Relaxed structures from a DFT study of cod adsorbed on Pt(111)

They can include metastable forms and reference structures, such as a clean host or a free molecule. Learned potentials proposed many of the starting structures, and made any amorphous part.

A slab (C8H12Pt76), relaxed in rev-vdW-DF2 with the first 38 atoms held:
96
Lattice="12.1874 0 0 -6.0937 10.5546 0 0 0 25" pbc="T T F"
Pt 0 0 6
Pt 4.811 0.555 6
Pt 9.622 1.111 6
Pt 2.245 1.667 6
Pt 7.056 2.222 6
Pt -0.321 2.777 6
Pt 4.49 3.333 6
Pt 9.301 3.889 6
Pt 1.924 4.444 6
Pt 6.735 5 6
Pt -0.641 5.555 6
Pt 4.169 6.111 6
Pt -3.207 6.666 6
Pt 1.604 7.222 6
Pt 6.414 7.777 6
Pt -0.962 8.333 6
Pt 3.849 8.888 6
Pt -3.528 9.444 6
Pt 1.283 9.999 6
Pt 3.207 0.37 8.283
Pt 8.018 0.926 8.283
Pt 0.641 1.481 8.283
Pt 5.452 2.037 8.283
Pt 10.263 2.592 8.283
Pt 2.886 3.148 8.283
Pt 7.697 3.703 8.283
Pt 0.321 4.259 8.283
Pt 5.132 4.814 8.283
Pt -2.245 5.37 8.283
Pt 2.566 5.925 8.283
Pt 7.377 6.481 8.283
Pt 0 7.036 8.283
Pt 4.811 7.592 8.283
Pt -2.566 8.147 8.283
Pt 2.245 8.703 8.283
Pt -5.132 9.258 8.283
Pt -0.321 9.814 8.283
Pt 4.49 10.369 8.283
Pt 1.609 0.185 10.516
Pt 6.435 0.742 10.541
Pt 3.857 1.849 10.525
Pt 6.104 3.503 10.531
Pt 3.508 4.627 10.532
Pt 8.354 5.161 10.536
Pt 5.763 6.287 10.524
Pt 3.188 7.412 10.541
Pt -4.171 7.958 10.513
Pt 0.659 8.528 10.546
Pt 5.438 9.065 10.518
Pt -1.909 9.616 10.534
Pt 11.216 1.309 10.563
Pt 8.698 2.417 10.621
Pt 1.259 2.964 10.561
Pt -1.269 4.072 10.597
Pt 0.926 5.736 10.605
Pt -1.577 6.824 10.565
Pt 2.909 10.235 10.597
Pt 4.832 0.561 12.825
Pt 2.28 1.66 12.798
Pt 7.057 2.229 12.84
Pt 4.495 3.338 12.825
Pt 1.942 4.443 12.842
Pt 6.711 5.008 12.795
Pt 4.158 6.114 12.826
Pt -3.229 6.724 12.758
Pt 6.399 7.77 12.815
Pt -0.947 8.333 12.829
Pt 3.847 8.893 12.834
Pt -3.504 9.451 12.814
Pt 6.118 10.5 12.758
Pt -0.295 2.729 12.943
Pt 9.29 3.928 12.948
Pt 1.595 7.224 12.854
Pt 1.302 10.013 12.85
Pt 9.645 1.162 13.112
Pt -0.647 5.502 13.092
H 0.278 1.252 14.937
C -0.435 2.098 14.948
C 9.433 4.602 14.937
H 8.719 5.448 14.913
C 10.372 1.528 15.1
C -1.375 5.175 15.085
H 10.451 0.454 15.344
H -1.455 6.251 15.32
H 1.208 3.278 15.52
H 7.788 3.434 15.529
C 0.172 3.141 15.874
C 8.826 3.571 15.876
C 9.439 2.176 16.102
C -0.443 4.535 16.093
H 8.606 1.48 16.288
H 0.388 5.234 16.276
H 0.271 2.657 16.868
H 8.735 4.064 16.866
H 10.022 2.194 17.046
H -1.027 4.522 17.036

A slab (C8H12Pt76), relaxed in rev-vdW-DF2 with the first 38 atoms held:
96
Lattice="12.1874 0 0 -6.0937 10.5546 0 0 0 25" pbc="T T F"
Pt 0 0 6
Pt 4.811 0.555 6
Pt 9.622 1.111 6
Pt 2.245 1.667 6
Pt 7.056 2.222 6
Pt -0.321 2.777 6
Pt 4.49 3.333 6
Pt 9.301 3.889 6
Pt 1.924 4.444 6
Pt 6.735 5 6
Pt -0.641 5.555 6
Pt 4.169 6.111 6
Pt -3.207 6.666 6
Pt 1.604 7.222 6
Pt 6.414 7.777 6
Pt -0.962 8.333 6
Pt 3.849 8.888 6
Pt -3.528 9.444 6
Pt 1.283 9.999 6
Pt 3.207 0.37 8.283
Pt 8.018 0.926 8.283
Pt 0.641 1.481 8.283
Pt 5.452 2.037 8.283
Pt 10.263 2.592 8.283
Pt 2.886 3.148 8.283
Pt 7.697 3.703 8.283
Pt 0.321 4.259 8.283
Pt 5.132 4.814 8.283
Pt -2.245 5.37 8.283
Pt 2.566 5.925 8.283
Pt 7.377 6.481 8.283
Pt 0 7.036 8.283
Pt 4.811 7.592 8.283
Pt -2.566 8.147 8.283
Pt 2.245 8.703 8.283
Pt -5.132 9.258 8.283
Pt -0.321 9.814 8.283
Pt 4.49 10.369 8.283
Pt 6.413 0.733 10.529
Pt 3.855 1.843 10.521
Pt 8.677 2.395 10.535
Pt 1.276 2.962 10.52
Pt 6.102 3.515 10.522
Pt -1.28 4.065 10.532
Pt 3.535 4.628 10.523
Pt 8.349 5.189 10.529
Pt 0.963 5.746 10.531
Pt -1.609 6.859 10.527
Pt 3.215 7.416 10.528
Pt 0.629 8.523 10.536
Pt 2.894 10.181 10.529
Pt 1.597 0.168 10.57
Pt 11.251 1.248 10.579
Pt 5.794 6.322 10.56
Pt -1.972 9.615 10.578
Pt -4.2 7.977 10.658
Pt 5.49 9.058 10.655
Pt 4.833 0.56 12.82
Pt 9.638 1.121 12.84
Pt 2.274 1.724 12.766
Pt 7.071 2.216 12.827
Pt -0.318 2.798 12.821
Pt 4.505 3.335 12.821
Pt 9.315 3.879 12.831
Pt 1.919 4.46 12.819
Pt 6.748 4.956 12.785
Pt -0.624 5.564 12.827
Pt 4.145 6.091 12.783
Pt -3.153 6.65 12.807
Pt 1.599 7.233 12.825
Pt -0.958 8.345 12.84
Pt 3.808 8.921 12.807
Pt 1.277 10.014 12.833
Pt 0.039 0.031 13.043
Pt -3.529 9.491 13.04
Pt 6.406 7.75 13.154
C 0.731 0.058 15.044
C -3.974 10.008 15.044
H 6.847 5.964 15.101
H 4.784 6.866 15.096
H 2.847 0.274 15.161
H 0.838 1.15 15.16
H -3.222 6.986 15.234
C 6.87 7.06 15.207
C 5.574 7.627 15.204
H 4.1 9.121 15.225
C -4.019 7.473 15.837
C 4.993 8.861 15.832
C -3.624 8.932 16.06
C 5.801 10.138 16.063
H 11.161 0.394 16.193
H -2.529 8.941 16.181
H -3.981 6.949 16.813
H 4.575 8.533 16.805
H -4.031 9.272 17.032
H 6.33 10.06 17.032

A slab (C8H12Pt76), relaxed in rev-vdW-DF2 with the first 38 atoms held:
96
Lattice="12.1874 0 0 -6.0937 10.5546 0 0 0 25" pbc="T T F"
Pt 0 0 6
Pt 4.811 0.555 6
Pt 9.622 1.111 6
Pt 2.245 1.667 6
Pt 7.056 2.222 6
Pt -0.321 2.777 6
Pt 4.49 3.333 6
Pt 9.301 3.889 6
Pt 1.924 4.444 6
Pt 6.735 5 6
Pt -0.641 5.555 6
Pt 4.169 6.111 6
Pt -3.207 6.666 6
Pt 1.604 7.222 6
Pt 6.414 7.777 6
Pt -0.962 8.333 6
Pt 3.849 8.888 6
Pt -3.528 9.444 6
Pt 1.283 9.999 6
Pt 3.207 0.37 8.283
Pt 8.018 0.926 8.283
Pt 0.641 1.481 8.283
Pt 5.452 2.037 8.283
Pt 10.263 2.592 8.283
Pt 2.886 3.148 8.283
Pt 7.697 3.703 8.283
Pt 0.321 4.259 8.283
Pt 5.132 4.814 8.283
Pt -2.245 5.37 8.283
Pt 2.566 5.925 8.283
Pt 7.377 6.481 8.283
Pt 0 7.036 8.283
Pt 4.811 7.592 8.283
Pt -2.566 8.147 8.283
Pt 2.245 8.703 8.283
Pt -5.132 9.258 8.283
Pt -0.321 9.814 8.283
Pt 4.49 10.369 8.283
Pt 1.606 0.18 10.543
Pt 11.223 1.288 10.538
Pt 8.665 2.404 10.534
Pt 1.297 2.95 10.539
Pt 6.094 3.519 10.531
Pt -1.276 4.067 10.538
Pt 3.53 4.62 10.536
Pt 8.343 5.184 10.54
Pt 0.966 5.737 10.537
Pt 5.773 6.297 10.539
Pt -1.598 6.849 10.53
Pt 3.206 7.408 10.54
Pt -4.165 7.964 10.54
Pt 5.442 9.074 10.54
Pt 6.413 0.735 10.567
Pt 3.874 1.82 10.586
Pt 0.649 8.532 10.564
Pt -1.916 9.64 10.565
Pt 2.854 10.183 10.584
Pt 0.006 0.004 12.835
Pt 9.636 1.117 12.834
Pt 2.254 1.666 12.84
Pt 7.077 2.264 12.802
Pt -0.311 2.782 12.832
Pt 4.494 3.348 12.824
Pt 9.315 3.897 12.834
Pt 1.932 4.439 12.834
Pt 6.74 5.016 12.831
Pt -0.634 5.549 12.832
Pt 4.173 6.121 12.833
Pt -3.209 6.67 12.834
Pt 1.61 7.215 12.824
Pt 6.417 7.785 12.832
Pt -0.972 8.299 12.807
Pt 3.847 8.894 12.838
Pt -3.529 9.446 12.837
Pt 4.841 0.547 13.009
Pt 1.265 10.02 13.003
C 5.392 0.263 15.04
C 0.718 10.327 15.027
H 7.503 0.584 15.301
H -1.402 10.017 15.339
H 0.443 8.204 15.419
H 5.848 2.328 15.514
H 4.118 1.927 15.566
C 5.124 1.548 15.813
H 2.074 8.819 15.753
C 1.002 9.063 15.832
C 0.607 9.237 17.325
C 5.193 1.34 17.355
H -0.492 9.214 17.401
H 4.533 0.497 17.619
H 4.755 2.237 17.82
C 6.581 1.127 17.892
H 0.983 8.364 17.88
C 1.144 10.512 17.904
H 7.095 2.014 18.273
H 2.168 10.489 18.291

A slab (C8H12Pt76), relaxed in rev-vdW-DF2 with the first 38 atoms held:
96
Lattice="12.1874 0 0 -6.0937 10.5546 0 0 0 25" pbc="T T F"
Pt 0 0 6
Pt 4.811 0.555 6
Pt 9.622 1.111 6
Pt 2.245 1.667 6
Pt 7.056 2.222 6
Pt -0.321 2.777 6
Pt 4.49 3.333 6
Pt 9.301 3.889 6
Pt 1.924 4.444 6
Pt 6.735 5 6
Pt -0.641 5.555 6
Pt 4.169 6.111 6
Pt -3.207 6.666 6
Pt 1.604 7.222 6
Pt 6.414 7.777 6
Pt -0.962 8.333 6
Pt 3.849 8.888 6
Pt -3.528 9.444 6
Pt 1.283 9.999 6
Pt 3.207 0.37 8.283
Pt 8.018 0.926 8.283
Pt 0.641 1.481 8.283
Pt 5.452 2.037 8.283
Pt 10.263 2.592 8.283
Pt 2.886 3.148 8.283
Pt 7.697 3.703 8.283
Pt 0.321 4.259 8.283
Pt 5.132 4.814 8.283
Pt -2.245 5.37 8.283
Pt 2.566 5.925 8.283
Pt 7.377 6.481 8.283
Pt 0 7.036 8.283
Pt 4.811 7.592 8.283
Pt -2.566 8.147 8.283
Pt 2.245 8.703 8.283
Pt -5.132 9.258 8.283
Pt -0.321 9.814 8.283
Pt 4.49 10.369 8.283
Pt 1.599 0.18 10.521
Pt 6.422 0.733 10.533
Pt 3.854 1.854 10.518
Pt 8.674 2.403 10.529
Pt 6.09 3.515 10.53
Pt 8.346 5.169 10.528
Pt 5.762 6.284 10.535
Pt 3.208 7.399 10.53
Pt -4.17 7.953 10.521
Pt 0.651 8.505 10.528
Pt 5.454 9.077 10.53
Pt -1.925 9.62 10.522
Pt 2.904 10.189 10.539
Pt 11.246 1.343 10.578
Pt 1.276 2.976 10.569
Pt 3.481 4.629 10.578
Pt -1.582 6.819 10.563
Pt -1.246 4.091 10.656
Pt 0.938 5.716 10.659
Pt 4.83 0.562 12.819
Pt 9.64 1.109 12.839
Pt 2.286 1.617 12.767
Pt 7.062 2.213 12.826
Pt 4.511 3.327 12.82
Pt 9.273 3.852 12.805
Pt 6.726 4.998 12.828
Pt 4.177 6.099 12.84
Pt -3.244 6.683 12.784
Pt 1.655 7.251 12.807
Pt 6.409 7.774 12.826
Pt -0.959 8.376 12.786
Pt 3.873 8.892 12.834
Pt -3.526 9.434 12.822
Pt 1.301 10.008 12.827
Pt 6.098 10.538 12.822
Pt -0.269 2.756 13.047
Pt 1.937 4.403 13.04
Pt -0.66 5.582 13.154
C 0.414 2.894 15.048
C 1.624 3.804 15.046
H -2.439 6.065 15.097
H -0.642 7.423 15.095
H 0.771 1.856 15.162
H 2.521 3.174 15.164
H 9.604 3.716 15.234
C -1.494 5.508 15.205
C -0.364 6.361 15.202
H 1.66 6.913 15.218
C -1.772 4.175 15.837
C 0.997 6.262 15.828
C -0.692 3.119 16.067
C 1.714 4.933 16.06
H -1.219 2.16 16.195
H 2.781 5.176 16.185
H -2.25 4.401 16.812
H 0.917 6.79 16.8
H -0.194 3.315 17.036
H 1.392 4.514 17.032
